Relaxed point defects in Zr4Al3C6 (R3m)

Each is one defect in a periodic cell, named by the atoms that it adds and removes. Nearby atoms may have rearranged, and its site needn't be the most stable one. Unless it was free, the lattice is the bulk crystal's, which may come from another functional.

One interstitial He atom (Al9C18HeZr12), relaxed in PBE with the lattice free:
40
Lattice="0 1.9369 -16.6745 0 -7.7518 16.674 -5.0413 -18.4111 33.3478" pbc="T T T"
He -1.669 -4.813 -1.282
Zr -1.669 -6.751 4.364
C -1.669 -8.69 5.629
C -1.669 -6.752 8.364
Zr -3.349 -11.598 9.686
Zr -1.669 -8.69 9.686
C -1.669 -10.628 11.108
Zr -1.669 -6.753 12.334
C -3.342 -11.599 13.955
C -1.669 -8.679 13.956
Al -3.387 -13.556 14.59
Al -1.669 -10.583 14.59
Al -1.669 -8.706 16.54
C -5.029 -16.442 16.687
C -3.35 -13.534 16.688
C -1.669 -10.626 16.688
Al -3.35 -13.536 18.753
Al -1.669 -10.626 18.753
C -3.349 -15.474 19.528
C -1.669 -12.566 19.526
Zr -3.349 -17.41 21.037
C -3.349 -13.535 22.304
Zr -5.029 -18.38 23.708
Zr -3.349 -15.472 23.708
Zr -1.669 -12.565 23.708
C -5.03 -20.319 25.036
C -3.349 -17.411 25.037
C -5.03 -18.38 27.782
C -3.349 -15.472 27.782
Zr -5.03 -20.32 28.997
Zr -3.349 -17.413 28.997
C -5.037 -22.258 30.629
Al -4.992 -18.4 31.264
Al -5.014 -22.245 33.215
Al -3.365 -19.338 33.215
Al -5.029 -24.195 35.427
C -5.03 -20.318 36.202
Zr -5.029 -22.254 37.711
C -5.029 -24.194 38.977
Zr -5.03 -24.195 43.034
